Relaxed structures: Pmc21 AlGaN2(100) [wurtzite (11-20)] on Cmcm MgTi2O5(001)

2 cells of AlGaN2(100) on 3 of MgTi2O5(001), with [011] along [310]; the film is strained by +3.0% and −4.6% in the plane and +0.5% along its normal. The learned potential PET-MAD placed the film on the substrate, for up to three pairs of terminations. DFT then relaxed up to 6 Å on each side of the interface, with the rest of the substrate held and the rest of the film rigid, and the same atoms of each slab alone.

The interface (24 Al, 24 Ga, 12 Mg, 48 N, 60 O and 24 Ti atoms), relaxed in r2SCAN+rVV10:
192
Lattice="5.5974 4.8526 0 -5.5974 4.8526 0 0 0 51.2" pbc="T T F"
O -1.867 4.427 6.693
O 1.865 4.427 6.693
O -0.001 9.279 6.693
O -1.866 1.772 7.173
O 1.866 1.772 7.173
O 0 6.624 7.173
Ti -0.002 1.22 7.343
Ti -1.868 6.073 7.343
Ti 1.864 6.073 7.343
O 0 3.031 8.433
Ti -1.867 3.481 8.355
Ti 1.864 3.481 8.355
O -1.866 7.883 8.433
O 1.866 7.883 8.433
Ti -0.001 8.333 8.355
O -0.001 0.427 8.981
O -1.867 5.279 8.981
O 1.865 5.279 8.981
Mg 0 1.929 10.339
O -1.866 2.743 10.287
O 1.866 2.743 10.287
Mg -1.866 6.781 10.339
Mg 1.865 6.782 10.339
O 0 7.596 10.287
O 0 0.456 11.663
O -1.866 5.309 11.663
O 1.866 5.309 11.663
Ti -1.866 3.56 12.129
Ti 1.866 3.56 12.129
Ti 0 8.412 12.129
O 0 3.044 12.173
O -1.866 7.897 12.173
O 1.866 7.897 12.173
O -1.866 1.808 13.418
O 1.866 1.808 13.418
O 0 6.661 13.418
Ti 0 1.293 13.462
Ti -1.866 6.145 13.462
Ti 1.866 6.145 13.462
O -1.866 4.396 13.928
O 1.866 4.396 13.928
O 0 9.249 13.928
O 0 2.116 15.288
Mg -1.866 2.945 15.288
Mg 1.866 2.945 15.288
O -1.866 6.968 15.288
O 1.866 6.968 15.288
Mg 0 7.798 15.288
O -1.866 4.396 16.648
O 1.866 4.396 16.648
O 0 9.249 16.648
Ti 0 1.293 17.113
Ti -1.866 6.145 17.113
Ti 1.866 6.145 17.113
O -1.866 1.808 17.157
O 1.866 1.808 17.157
O 0 6.661 17.157
O 0 3.044 18.402
Ti -1.866 3.56 18.446
Ti 1.866 3.56 18.446
O -1.866 7.897 18.402
O 1.866 7.897 18.402
Ti 0 8.412 18.446
O 0 0.456 18.912
O -1.866 5.309 18.912
O 1.866 5.309 18.912
Mg 1.879 6.777 20.242
Mg 0.014 1.906 20.28
O -1.835 2.744 20.264
O 1.859 2.744 20.303
Mg -1.884 6.775 20.269
O -0.021 7.603 20.272
O 1.929 5.221 21.578
O -1.753 5.334 21.603
O -0.083 0.485 21.663
O 1.889 8.009 22.038
Ti -1.854 3.651 22.061
Ti 0.022 8.447 22.072
O -0.002 2.966 22.231
O -1.88 7.819 22.217
Ti 1.869 3.424 22.262
Ti 1.873 6.035 23.193
O 0.161 6.721 23.316
Ti -0.157 1.326 23.519
O -2.01 1.904 23.544
Ti -1.693 6.219 23.54
O 1.848 1.67 23.582
O -1.686 4.436 23.841
O -0.241 9.247 23.837
O 1.847 4.401 23.896
Mg -1.988 3.15 25.227
O -1.411 6.635 25.317
O -0.245 1.643 25.484
Mg -3.87 6.004 25.543
Mg -0.084 8.284 25.482
O -3.801 3.936 25.756
N 2.663 6.085 27.106
Al -1.139 1.777 27.208
N -1.326 3.624 27.169
Al -1.405 6.643 27.212
N -1.188 8.492 27.198
Al -3.065 4.219 27.38
Al 2.74 4.33 27.405
N -3.106 6.069 27.358
Ga -0.301 4.212 28.667
N -0.307 6.138 28.679
Ga 1.611 6.607 28.671
N -0.283 1.275 28.787
N 1.615 3.744 28.764
Ga -0.255 9.043 28.794
Ga 1.569 1.812 28.854
N -4.011 3.667 28.856
Al -1.228 1.798 30.339
N -1.245 3.666 30.32
N 2.567 6.082 30.326
Al -1.206 6.621 30.321
N -1.272 8.492 30.348
Al -3.06 4.203 30.383
Al 2.527 4.225 30.373
N -3.018 6.073 30.388
N -0.305 1.286 31.915
Ga 1.587 1.783 31.939
N -3.989 3.709 31.941
N 1.607 3.714 31.928
Ga -0.28 4.208 31.911
N -0.296 6.139 31.909
Ga 1.592 6.633 31.912
Ga -0.281 9.056 31.921
Al -1.214 1.781 33.498
N -1.256 3.646 33.497
Al -3.068 4.213 33.497
Al 2.53 4.213 33.497
N -3.021 6.083 33.498
N 2.576 6.083 33.498
Al -1.214 6.633 33.498
N -1.256 8.498 33.497
N -0.302 1.278 35.076
Ga 1.589 1.781 35.076
N -3.985 3.716 35.076
N 1.613 3.716 35.076
Ga -0.279 4.2 35.075
N -0.302 6.13 35.076
Ga 1.589 6.633 35.076
Ga -0.279 9.053 35.075
Al -1.214 1.781 36.655
N -1.256 3.646 36.654
Al -3.068 4.213 36.654
Al 2.53 4.213 36.654
N -3.021 6.083 36.655
N 2.576 6.083 36.655
Al -1.214 6.633 36.655
N -1.256 8.498 36.654
N -0.302 1.278 38.233
Ga 1.589 1.781 38.233
N -3.985 3.716 38.232
N 1.613 3.716 38.232
Ga -0.279 4.2 38.232
N -0.302 6.13 38.233
Ga 1.589 6.633 38.233
Ga -0.279 9.053 38.232
Al -1.217 1.78 39.806
N -1.263 3.648 39.805
Al -3.068 4.21 39.806
Al 2.53 4.21 39.806
N -3.024 6.076 39.806
N 2.573 6.076 39.806
Al -1.217 6.633 39.806
N -1.263 8.5 39.805
N -0.311 1.284 41.388
Ga 1.583 1.777 41.362
N -3.974 3.711 41.387
N 1.623 3.711 41.387
Ga -0.272 4.202 41.361
N -0.311 6.137 41.388
Ga 1.583 6.63 41.362
Ga -0.272 9.055 41.361
Al -1.234 1.779 42.993
N -1.259 3.64 42.963
Al -3.05 4.206 42.992
Al 2.547 4.206 42.992
N -3.027 6.068 42.964
N 2.57 6.068 42.964
Al -1.234 6.631 42.993
N -1.259 8.493 42.963
Ga 1.418 1.877 44.332
Ga -0.104 4.303 44.33
Ga 1.418 6.729 44.332
Ga -0.104 9.156 44.33
N -0.318 1.257 44.521
N -3.967 3.683 44.519
N 1.631 3.683 44.519
N -0.318 6.11 44.521

The strained slab of Pmc21 AlGaN2(100) [wurtzite (11-20)] alone (24 Al, 24 Ga and 48 N atoms), relaxed in r2SCAN+rVV10:
96
Lattice="5.5974 4.8526 0 -5.5974 4.8526 0 0 0 30.72" pbc="T T F"
N -1.236 3.632 6.684
N -3.049 6.058 6.684
N 2.548 6.058 6.684
N -1.236 8.484 6.684
Al -1.391 1.872 6.898
Al -2.895 4.298 6.898
Al 2.703 4.298 6.898
Al -1.391 6.724 6.898
Ga 1.576 1.774 8.226
Ga -0.264 4.2 8.227
Ga 1.576 6.626 8.226
Ga -0.264 9.053 8.227
N -0.303 1.277 8.281
N -3.983 3.703 8.281
N 1.615 3.703 8.281
N -0.303 6.129 8.281
N -1.254 3.653 9.848
N -3.032 6.081 9.848
N 2.565 6.081 9.848
N -1.254 8.506 9.848
Al -1.221 1.785 9.872
Al -3.064 4.212 9.871
Al 2.534 4.213 9.871
Al -1.221 6.638 9.872
N -0.298 1.284 11.435
Ga 1.591 1.782 11.426
N -3.987 3.713 11.434
N 1.61 3.713 11.434
Ga -0.279 4.206 11.426
N -0.298 6.137 11.435
Ga 1.591 6.634 11.426
Ga -0.279 9.058 11.426
Al -1.217 1.782 13.007
N -1.26 3.647 13.006
Al -3.071 4.215 13.006
Al 2.526 4.215 13.006
N -3.025 6.085 13.007
N 2.573 6.085 13.007
Al -1.217 6.635 13.007
N -1.26 8.5 13.006
N -0.306 1.279 14.585
Ga 1.586 1.782 14.585
N -3.988 3.718 14.584
N 1.609 3.718 14.584
Ga -0.282 4.201 14.584
N -0.306 6.132 14.585
Ga 1.586 6.635 14.585
Ga -0.282 9.054 14.584
Al -1.217 1.782 16.163
N -1.26 3.647 16.162
Al -3.071 4.215 16.162
Al 2.526 4.215 16.162
N -3.025 6.085 16.163
N 2.573 6.085 16.163
Al -1.217 6.635 16.163
N -1.26 8.5 16.162
N -0.306 1.279 17.741
Ga 1.586 1.782 17.741
N -3.988 3.718 17.741
N 1.609 3.718 17.741
Ga -0.282 4.201 17.74
N -0.306 6.132 17.741
Ga 1.586 6.635 17.741
Ga -0.282 9.054 17.74
Al -1.221 1.782 19.315
N -1.266 3.649 19.314
Al -3.071 4.211 19.314
Al 2.526 4.211 19.314
N -3.028 6.078 19.314
N 2.57 6.078 19.314
Al -1.221 6.635 19.315
N -1.266 8.502 19.314
N -0.315 1.286 20.896
Ga 1.58 1.779 20.87
N -3.978 3.713 20.896
N 1.62 3.713 20.896
Ga -0.275 4.204 20.869
N -0.315 6.138 20.896
Ga 1.58 6.631 20.87
Ga -0.275 9.056 20.869
Al -1.237 1.78 22.502
N -1.262 3.642 22.471
Al -3.054 4.207 22.5
Al 2.544 4.207 22.5
N -3.03 6.069 22.472
N 2.567 6.069 22.472
Al -1.237 6.633 22.502
N -1.262 8.494 22.471
Ga 1.414 1.878 23.841
Ga -0.107 4.304 23.838
Ga 1.414 6.731 23.841
Ga -0.107 9.157 23.838
N -0.322 1.259 24.029
N -3.97 3.685 24.027
N 1.627 3.685 24.027
N -0.322 6.111 24.029

The interface (24 Al, 24 Ga, 12 Mg, 48 N, 60 O and 24 Ti atoms), relaxed in r2SCAN+rVV10:
192
Lattice="5.5974 4.8526 0 -5.5974 4.8526 0 0 0 51.2" pbc="T T F"
O -1.865 2.626 6.821
O 1.867 2.626 6.821
O 0.001 7.479 6.821
Mg 0 2.023 6.946
Mg -1.866 6.875 6.946
Mg 1.865 6.875 6.946
O -0.001 0.435 8.038
O -1.867 5.288 8.038
O 1.864 5.288 8.038
Ti -1.867 3.538 8.516
Ti 1.865 3.538 8.516
Ti -0.001 8.39 8.516
O -0.002 3.073 8.672
O -1.867 7.925 8.672
O 1.864 7.925 8.672
O -1.867 1.778 9.849
O 1.865 1.778 9.849
O -0.001 6.631 9.849
Ti 0.002 1.262 9.916
Ti -1.864 6.115 9.916
Ti 1.868 6.115 9.916
O -1.865 4.399 10.36
O 1.866 4.399 10.36
O 0 9.252 10.36
O 0 2.116 11.72
Mg -1.866 2.945 11.72
Mg 1.866 2.945 11.72
O -1.866 6.968 11.72
O 1.866 6.968 11.72
Mg 0 7.798 11.72
O -1.866 4.396 13.08
O 1.866 4.396 13.08
O 0 9.249 13.08
Ti 0 1.293 13.546
Ti -1.866 6.145 13.546
Ti 1.866 6.145 13.546
O -1.866 1.808 13.59
O 1.866 1.808 13.59
O 0 6.661 13.59
O 0 3.044 14.835
O -1.866 7.897 14.835
O 1.866 7.897 14.835
Ti -1.866 3.56 14.879
Ti 1.866 3.56 14.879
Ti 0 8.412 14.879
O 0 0.456 15.345
O -1.866 5.309 15.345
O 1.866 5.309 15.345
Mg 0 1.907 16.705
O -1.866 2.737 16.705
O 1.866 2.737 16.705
Mg -1.866 6.76 16.705
Mg 1.866 6.76 16.705
O 0 7.589 16.705
O 0 0.456 18.064
O -1.866 5.309 18.064
O 1.866 5.309 18.064
Ti -1.866 3.56 18.53
Ti 1.866 3.56 18.53
Ti 0 8.412 18.53
O 0 3.044 18.574
O -1.866 7.897 18.574
O 1.866 7.897 18.574
O -1.866 1.808 19.819
O 1.866 1.808 19.819
O 0 6.661 19.819
Ti 0 1.293 19.863
Ti -1.866 6.145 19.863
Ti 1.866 6.145 19.863
O -1.866 4.396 20.329
O 1.866 4.396 20.329
O 0 9.249 20.329
Mg -1.88 2.864 21.626
O 0.048 2.08 21.738
Mg 1.886 2.998 21.735
O 1.82 6.933 21.704
O -1.869 7.013 21.65
Mg -0.008 7.874 21.763
O -1.964 4.441 22.841
O 1.931 4.407 23.153
O 0.013 9.271 23.23
O -1.88 1.713 23.473
Ti -1.839 6.182 23.492
Ti 1.807 6.152 23.549
Ti -0.011 1.278 23.552
O -0.057 6.823 23.587
O 1.928 1.905 23.711
Ti -1.883 3.645 24.5
O -0.159 2.957 24.725
O 1.992 7.878 24.674
Ti 1.591 3.475 24.975
O -1.581 5.318 25.057
Ti 0.123 8.365 25.189
O 1.225 5.277 25.31
O 3.789 3.352 25.459
O 0.333 0.448 25.554
N 1.449 2.939 26.909
N 0.881 7.715 26.933
Al -4.352 5.868 27.029
Al 1.189 5.867 27.015
Al 3.172 3.756 27.139
N 2.988 5.628 27.244
N -2.791 4.975 27.258
Al -2.849 3.185 27.396
Ga 0.297 3.447 28.538
Ga -1.669 5.816 28.525
N 0.284 0.569 28.625
N 0.247 5.366 28.556
N -1.662 7.804 28.629
Ga 0.181 8.341 28.637
N -1.567 2.956 28.743
Ga 4.034 5.916 28.768
N 1.264 7.75 30.146
N 1.239 2.913 30.166
Al 3.045 3.441 30.224
N -2.574 5.362 30.231
Al -4.375 5.899 30.196
Al 1.199 5.868 30.161
Al -2.52 3.508 30.257
N 2.999 5.302 30.273
N 0.298 0.541 31.772
N -1.613 2.964 31.806
Ga 0.273 3.467 31.765
N 0.298 5.401 31.764
Ga -1.588 5.895 31.788
Ga 4 5.884 31.803
N -1.607 7.82 31.788
Ga 0.28 8.312 31.768
N 1.253 2.912 33.358
Al -2.537 3.462 33.358
Al 3.061 3.462 33.358
N -2.579 5.327 33.357
N 3.018 5.327 33.357
Al -4.391 5.895 33.357
Al 1.207 5.895 33.357
N 1.253 7.765 33.358
N 0.29 0.545 34.935
N -1.625 2.959 34.936
Ga 0.267 3.462 34.936
N 0.29 5.398 34.935
Ga -1.602 5.882 34.935
Ga 3.996 5.882 34.935
N -1.625 7.812 34.936
Ga 0.266 8.315 34.936
N 1.253 2.912 36.514
Al -2.537 3.462 36.514
Al 3.061 3.462 36.514
N -2.579 5.327 36.513
N 3.018 5.327 36.513
Al -4.391 5.895 36.513
Al 1.207 5.895 36.513
N 1.253 7.765 36.514
N 0.29 0.545 38.092
N -1.625 2.959 38.093
Ga 0.267 3.462 38.093
N 0.29 5.398 38.092
Ga -1.602 5.882 38.092
Ga 3.996 5.882 38.092
N -1.625 7.812 38.093
Ga 0.266 8.315 38.093
N 1.25 2.905 39.665
Al -2.54 3.462 39.666
Al 3.057 3.462 39.666
N -2.585 5.329 39.665
N 3.012 5.329 39.665
Al -4.391 5.891 39.665
Al 1.207 5.891 39.665
N 1.25 7.758 39.665
N 0.3 0.54 41.247
N -1.634 2.966 41.248
Ga 0.26 3.459 41.221
N 0.3 5.393 41.247
Ga -1.595 5.884 41.22
Ga 4.003 5.884 41.22
N -1.634 7.818 41.248
Ga 0.26 8.311 41.221
N 1.247 2.897 42.823
N -2.582 5.322 42.822
N 3.016 5.322 42.822
N 1.247 7.749 42.823
Al -2.557 3.461 42.853
Al 3.041 3.461 42.853
Al -4.373 5.887 42.851
Al 1.224 5.887 42.851
Ga 0.095 3.559 44.192
Ga -1.427 5.985 44.189
Ga 4.171 5.985 44.189
Ga 0.095 8.411 44.192
N 0.308 0.512 44.378
N -1.641 2.939 44.38
N 0.308 5.365 44.378
N -1.641 7.791 44.38

The interface (24 Al, 24 Ga, 12 Mg, 48 N, 60 O and 24 Ti atoms), relaxed in r2SCAN+rVV10:
192
Lattice="5.5974 4.8526 0 -5.5974 4.8526 0 0 0 51.2" pbc="T T F"
O -1.867 4.427 6.707
O 1.865 4.427 6.707
O -0.001 9.279 6.707
O -1.866 1.772 7.186
O 1.866 1.772 7.186
O 0 6.624 7.186
Ti -0.002 1.22 7.356
Ti -1.868 6.073 7.356
Ti 1.864 6.073 7.356
O 0 3.031 8.447
Ti -1.867 3.481 8.369
Ti 1.864 3.481 8.369
O -1.866 7.883 8.447
O 1.866 7.883 8.447
Ti -0.001 8.333 8.369
O -0.001 0.427 8.994
O -1.867 5.279 8.994
O 1.865 5.279 8.994
O -1.866 2.743 10.3
O 1.866 2.743 10.3
O 0 7.596 10.3
Mg 0 1.929 10.352
Mg -1.866 6.781 10.352
Mg 1.865 6.782 10.352
O 0 0.456 11.677
O -1.866 5.309 11.677
O 1.866 5.309 11.677
Ti -1.866 3.56 12.143
Ti 1.866 3.56 12.143
Ti 0 8.412 12.143
O 0 3.044 12.187
O -1.866 7.897 12.187
O 1.866 7.897 12.187
O -1.866 1.808 13.431
O 1.866 1.808 13.431
O 0 6.661 13.431
Ti 0 1.293 13.475
Ti -1.866 6.145 13.475
Ti 1.866 6.145 13.475
O -1.866 4.396 13.941
O 1.866 4.396 13.941
O 0 9.249 13.941
O 0 2.116 15.301
Mg -1.866 2.945 15.301
Mg 1.866 2.945 15.301
O -1.866 6.968 15.301
O 1.866 6.968 15.301
Mg 0 7.798 15.301
O -1.866 4.396 16.661
O 1.866 4.396 16.661
O 0 9.249 16.661
Ti 0 1.293 17.127
Ti -1.866 6.145 17.127
Ti 1.866 6.145 17.127
O -1.866 1.808 17.171
O 1.866 1.808 17.171
O 0 6.661 17.171
O 0 3.044 18.416
O -1.866 7.897 18.416
O 1.866 7.897 18.416
Ti -1.866 3.56 18.46
Ti 1.866 3.56 18.46
Ti 0 8.412 18.46
O 0 0.456 18.926
O -1.866 5.309 18.926
O 1.866 5.309 18.926
Mg 0.015 1.865 20.325
O -1.879 2.727 20.275
O 1.882 2.73 20.28
Mg -1.843 6.779 20.275
Mg 1.834 6.766 20.285
O -0.002 7.633 20.309
O -1.841 5.312 21.622
O 1.798 5.298 21.615
O 0.093 0.416 21.726
O 0.01 3.086 22.112
Ti -1.845 3.511 22.07
Ti 1.854 3.582 22.076
O -1.853 7.899 22.181
O 1.845 7.88 22.19
Ti 0.011 8.427 22.191
O -1.838 1.713 23.064
Ti -1.918 6.12 23.341
O 1.862 1.804 23.381
Ti 1.954 6.166 23.436
O -0.013 6.611 23.525
Ti -0.05 1.325 23.576
O -1.975 4.392 23.846
O 1.94 4.42 23.89
O -0.04 9.252 24.143
O -0.126 2.517 24.975
Mg 1.855 2.962 25.115
O 2.305 6.832 25.21
Mg -0.154 7.482 25.281
Mg -1.88 3.32 25.391
O -2.037 6.806 25.435
Ga 2.347 6.164 27.002
N -2.777 4.282 27.104
N 2.556 4.308 27.111
Ga -2.767 6.18 27.09
N 0.597 6.938 27.216
N 0.971 1.788 27.337
Ga 1.029 8.743 27.483
Ga 0.906 3.609 27.554
N -2.017 1.904 28.594
Al -0.185 1.37 28.71
Al -2.003 3.766 28.715
Al 3.551 3.838 28.657
Al -0.209 6.296 28.746
N -1.975 6.829 28.738
N -0.244 4.409 28.784
N -0.242 9.243 28.785
Ga 2.625 6.241 30.25
N 0.695 1.896 30.337
N -2.965 4.304 30.278
N 2.64 4.311 30.287
Ga -3.004 6.252 30.265
N 0.733 6.738 30.33
Ga 0.756 3.821 30.379
Ga 0.741 8.662 30.366
Al -0.215 1.391 31.893
N -2.019 1.947 31.862
Al -2.064 3.814 31.875
Al 3.536 3.808 31.873
N -0.262 4.384 31.901
Al -0.209 6.247 31.888
N -2.021 6.793 31.87
N -0.259 9.23 31.901
N 0.709 1.893 33.459
Ga 0.733 3.823 33.458
N -2.973 4.307 33.458
N 2.624 4.307 33.458
Ga -2.996 6.242 33.459
Ga 2.601 6.242 33.459
N 0.709 6.745 33.459
Ga 0.733 8.676 33.458
Al -0.202 1.39 35.038
N -2.01 1.94 35.037
Al -2.056 3.81 35.036
Al 3.541 3.81 35.036
N -0.245 4.378 35.036
Al -0.202 6.242 35.038
N -2.01 6.793 35.037
N -0.245 9.23 35.036
N 0.709 1.893 36.616
Ga 0.733 3.823 36.615
N -2.973 4.307 36.615
N 2.624 4.307 36.615
Ga -2.996 6.242 36.616
Ga 2.601 6.242 36.616
N 0.709 6.745 36.616
Ga 0.733 8.676 36.615
Al -0.202 1.39 38.194
N -2.01 1.94 38.194
Al -2.056 3.81 38.193
Al 3.541 3.81 38.193
N -0.245 4.378 38.193
Al -0.202 6.242 38.194
N -2.01 6.793 38.194
N -0.245 9.23 38.193
N 0.717 1.891 39.765
Ga 0.738 3.823 39.768
N -2.971 4.313 39.765
N 2.627 4.313 39.765
Ga -2.994 6.245 39.77
Ga 2.603 6.245 39.77
N 0.717 6.743 39.765
Ga 0.738 8.675 39.768
Al -0.205 1.388 41.323
N -2.018 1.943 41.349
Al -2.049 3.813 41.324
Al 3.549 3.813 41.324
N -0.237 4.369 41.349
Al -0.205 6.24 41.323
N -2.018 6.796 41.349
N -0.237 9.222 41.349
N 0.716 1.894 42.918
N -2.971 4.321 42.916
N 2.626 4.321 42.916
N 0.716 6.746 42.918
Ga 0.75 3.824 42.97
Ga -3.004 6.251 42.97
Ga 2.594 6.251 42.97
Ga 0.75 8.677 42.97
Al -0.376 1.297 44.289
Al -1.878 3.725 44.286
Al 3.719 3.725 44.286
Al -0.376 6.15 44.289
N -2.031 1.967 44.508
N -0.224 4.392 44.508
N -2.031 6.819 44.508
N -0.224 9.245 44.508

The strained slab of Pmc21 AlGaN2(100) [wurtzite (11-20)] alone (24 Al, 24 Ga and 48 N atoms), relaxed in r2SCAN+rVV10:
96
Lattice="5.5974 4.8526 0 -5.5974 4.8526 0 0 0 30.72" pbc="T T F"
N 0.705 1.925 6.693
N -2.967 4.351 6.693
N 2.63 4.351 6.693
N 0.705 6.777 6.693
Ga 0.889 3.738 6.86
Ga -3.152 6.164 6.86
Ga 2.446 6.164 6.86
Ga 0.889 8.591 6.86
Al -0.217 1.406 8.214
N -2.009 1.972 8.247
Al -2.045 3.832 8.213
Al 3.553 3.832 8.213
N -0.253 4.399 8.247
Al -0.217 6.258 8.214
N -2.009 6.825 8.247
N -0.253 9.251 8.247
N 0.703 1.899 9.828
Ga 0.739 3.831 9.84
N -2.965 4.325 9.828
N 2.632 4.325 9.828
Ga -3.001 6.257 9.84
Ga 2.597 6.257 9.84
N 0.703 6.752 9.828
Ga 0.739 8.684 9.84
Al -0.205 1.405 11.402
N -2.011 1.963 11.405
Al -2.056 3.828 11.4
Al 3.542 3.828 11.4
N -0.251 4.391 11.405
Al -0.205 6.257 11.402
N -2.011 6.815 11.405
N -0.251 9.244 11.405
N 0.711 1.908 12.979
Ga 0.734 3.838 12.978
N -2.972 4.322 12.978
N 2.625 4.322 12.978
Ga -2.995 6.257 12.979
Ga 2.602 6.257 12.979
N 0.711 6.76 12.979
Ga 0.734 8.691 12.978
Al -0.201 1.405 14.557
N -2.008 1.955 14.557
Al -2.055 3.825 14.556
Al 3.543 3.825 14.556
N -0.243 4.392 14.556
Al -0.201 6.257 14.557
N -2.008 6.807 14.557
N -0.243 9.245 14.556
N 0.711 1.908 16.136
Ga 0.734 3.838 16.135
N -2.972 4.322 16.135
N 2.625 4.322 16.135
Ga -2.995 6.257 16.136
Ga 2.602 6.257 16.136
N 0.711 6.76 16.136
Ga 0.734 8.691 16.135
Al -0.201 1.405 17.714
N -2.008 1.955 17.714
Al -2.055 3.825 17.713
Al 3.543 3.825 17.713
N -0.243 4.392 17.713
Al -0.201 6.257 17.714
N -2.008 6.807 17.714
N -0.243 9.245 17.713
N 0.718 1.905 19.285
Ga 0.74 3.838 19.288
N -2.97 4.328 19.285
N 2.628 4.328 19.285
Ga -2.993 6.26 19.29
Ga 2.605 6.26 19.29
N 0.718 6.758 19.285
Ga 0.74 8.69 19.288
Al -0.204 1.403 20.843
Al -2.047 3.828 20.843
Al 3.55 3.828 20.843
Al -0.204 6.255 20.843
N -2.017 1.958 20.869
N -0.235 4.384 20.869
N -2.017 6.811 20.869
N -0.235 9.237 20.869
N 0.717 1.908 22.438
N -2.97 4.336 22.436
N 2.627 4.336 22.436
N 0.717 6.761 22.438
Ga 0.751 3.839 22.49
Ga -3.003 6.265 22.49
Ga 2.595 6.266 22.49
Ga 0.751 8.691 22.49
Al -0.375 1.312 23.809
Al -1.877 3.74 23.805
Al 3.72 3.74 23.805
Al -0.375 6.165 23.809
N -2.03 1.982 24.029
N -0.223 4.407 24.028
N -2.03 6.834 24.029
N -0.223 9.26 24.028
